Relaxed structures: I4/mmm Sr2TiO4(001) on P4/nmm SnO(001)

1 cell of Sr2TiO4(001) on 1 of SnO(001), with [100] along [100]; the film is strained by −2.2% and −2.2% in the plane and +1.6% along its normal. The learned potential PET-MAD placed the film on the substrate, for up to three pairs of terminations. DFT then relaxed up to 6 Å on each side of the interface, with the rest of the substrate held and the rest of the film rigid, and the same atoms of each slab alone.

The interface (22 O, 10 Sn, 6 Sr and 3 Ti atoms), relaxed in r2SCAN+rVV10:
41
Lattice="3.7972 0 0 0 3.7972 0 0 0 56" pbc="T T F"
Sn 3.792 1.901 7.012
O 3.792 0.004 8.174
O 1.893 1.902 8.175
Sn 1.894 0.003 9.327
Sn 0 1.899 11.918
O 0 0 13.07
O 1.899 1.899 13.07
Sn 1.899 0 14.221
Sn 0 1.899 16.689
O 0 0 17.84
O 1.899 1.899 17.84
Sn 1.899 0 18.992
Sn 0 1.899 21.459
O 0 0 22.611
O 1.899 1.899 22.611
Sn 1.899 0 23.763
Sn 0.004 1.893 26.37
O 1.903 1.893 27.521
O 0.005 3.792 27.521
Sn 1.903 3.792 28.678
O 0.026 1.869 32.156
Sr 1.924 3.768 32.312
Ti 0.026 1.869 34.14
O 1.925 1.869 34.149
O 0.026 3.768 34.149
Sr 1.925 3.768 36.035
O 0.026 1.869 36.169
O 1.925 3.768 38.513
Sr 0.026 1.869 38.654
O 1.924 1.869 40.531
O 0.026 3.767 40.532
Ti 1.925 3.767 40.531
Sr 0.026 1.869 42.409
O 1.925 3.768 42.551
O 0.022 1.87 44.902
Sr 1.925 3.77 45.04
Ti 0.025 1.871 46.937
O 1.921 1.869 46.924
O 0.022 3.768 46.924
Sr 1.926 3.772 48.761
O 0.021 1.868 48.906

The strained slab of I4/mmm Sr2TiO4(001) alone (12 O, 6 Sr and 3 Ti atoms), relaxed in r2SCAN+rVV10:
21
Lattice="3.7972 0 0 0 3.7972 0 0 0 30.24" pbc="T T F"
O 0.028 1.867 6.751
Sr 1.926 3.766 6.897
Ti 0.028 1.867 8.725
O 1.927 1.867 8.734
O 0.028 3.765 8.734
Sr 1.927 3.765 10.622
O 0.028 1.867 10.757
O 1.928 3.764 13.102
Sr 0.029 1.866 13.242
O 1.927 1.866 15.12
O 0.029 3.764 15.121
Ti 1.928 3.764 15.12
Sr 0.029 1.866 16.997
O 1.928 3.765 17.139
O 0.025 1.867 19.491
Sr 1.928 3.767 19.629
Ti 0.028 1.868 21.525
O 1.924 1.865 21.512
O 0.025 3.765 21.512
Sr 1.929 3.769 23.35
O 0.024 1.865 23.494
